Relaxed structures: Fm-3m ThN(111) on P63/mmc Ru(0001)

4 cells of ThN(111) on 7 of Ru(0001), with [1-10] along [5-4-10]; the film is strained by −2.1% and −2.1% in the plane and +2.4% along its normal. The learned potential PET-MAD placed the film on the substrate, for up to three pairs of terminations. DFT then relaxed up to 6 Å on each side of the interface, with the rest of the substrate held and the rest of the film rigid, and the same atoms of each slab alone.

The interface (16 N, 42 Ru and 16 Th atoms), relaxed in r2SCAN+rVV10:
74
Lattice="-1.3496 7.0126 0 -5.3983 -4.6751 0 0 0 38.4" pbc="T T F"
Ru -5.397 -3.118 7.685
Ru -4.048 -0.78 7.685
Ru -1.349 -0.78 7.685
Ru -5.397 1.557 7.685
Ru -2.698 1.557 7.685
Ru -4.048 3.895 7.685
Ru -1.349 3.895 7.685
Ru -5.398 -1.558 9.737
Ru -2.699 -1.558 9.737
Ru -4.049 0.779 9.737
Ru -1.349 0.78 9.737
Ru -5.398 3.117 9.737
Ru -2.699 3.117 9.737
Ru -1.349 5.455 9.737
Ru -5.399 -3.118 11.889
Ru -4.049 -0.78 11.889
Ru -1.35 -0.78 11.889
Ru -5.399 1.557 11.889
Ru -2.7 1.557 11.889
Ru -4.049 3.895 11.889
Ru -1.35 3.895 11.889
Ru -5.393 -1.564 14.038
Ru -2.709 -1.566 14.041
Ru -4.043 0.775 14.034
Ru -1.353 0.789 14.035
Ru -5.401 3.126 14.039
Ru -2.708 3.111 14.034
Ru -1.351 5.455 14.041
Ru -1.371 -0.766 16.109
Ru -5.375 1.568 16.11
Ru -1.352 3.87 16.108
Ru -5.392 -3.109 16.152
Ru -4.047 -0.788 16.151
Ru -2.699 1.558 16.161
Ru -4.057 3.897 16.154
Ru -1.349 5.456 18.097
Ru -2.642 -1.611 18.285
Ru -5.382 -1.482 18.289
Ru -1.373 0.706 18.277
Ru -4.101 0.838 18.279
Ru -5.479 3.097 18.287
Ru -2.621 3.134 18.275
Th -3.35 -0.385 20.817
Th -0.689 1.963 20.817
Th -4.045 3.086 20.811
Th -1.343 5.45 20.781
N -4.038 -2.351 22.273
N -1.315 -0.008 22.296
N -4.74 1.142 22.3
N -2.04 3.534 22.297
Th -5.397 -0.788 23.812
Th -2.693 1.553 23.817
Th -6.067 2.717 23.81
Th -3.368 5.058 23.812
N -3.37 -0.399 25.392
N -0.672 1.935 25.396
N -4.048 3.106 25.394
N -1.347 5.446 25.39
Th -4.046 -2.348 26.876
Th -1.347 -0.01 26.876
Th -4.721 1.159 26.876
Th -2.021 3.496 26.876
N -5.393 -0.785 28.176
N -2.694 1.553 28.176
N -6.068 2.721 28.176
N -3.369 5.059 28.176
Th -3.371 -0.403 30.055
Th -0.672 1.935 30.055
Th -4.046 3.103 30.055
Th -1.347 5.441 30.055
N -4.049 -2.35 30.887
N -1.35 -0.013 30.887
N -4.724 1.156 30.887
N -2.025 3.494 30.887

The strained slab of Fm-3m ThN(111) alone (16 N and 16 Th atoms), relaxed in r2SCAN+rVV10:
32
Lattice="-1.3496 7.0126 0 -5.3983 -4.6751 0 0 0 23.04" pbc="T T F"
Th -3.357 -0.414 6.484
Th -0.658 1.924 6.484
Th -4.032 3.092 6.484
Th -1.333 5.43 6.484
N -4.029 -2.355 7.908
N -1.33 -0.018 7.908
N -4.704 1.151 7.907
N -2.005 3.488 7.907
Th -5.38 -0.797 9.44
Th -2.68 1.541 9.44
Th -6.054 2.709 9.44
Th -3.355 5.047 9.44
N -3.354 -0.407 10.986
N -0.655 1.931 10.986
N -4.029 3.1 10.986
N -1.329 5.437 10.986
Th -4.03 -2.357 12.488
Th -1.331 -0.019 12.488
Th -4.705 1.15 12.488
Th -2.006 3.487 12.488
N -5.378 -0.794 13.788
N -2.679 1.543 13.788
N -6.052 2.712 13.788
N -3.353 5.05 13.788
Th -3.356 -0.412 15.667
Th -0.656 1.925 15.667
Th -4.03 3.094 15.667
Th -1.331 5.432 15.667
N -4.033 -2.359 16.499
N -1.334 -0.022 16.499
N -4.708 1.147 16.499
N -2.009 3.484 16.499
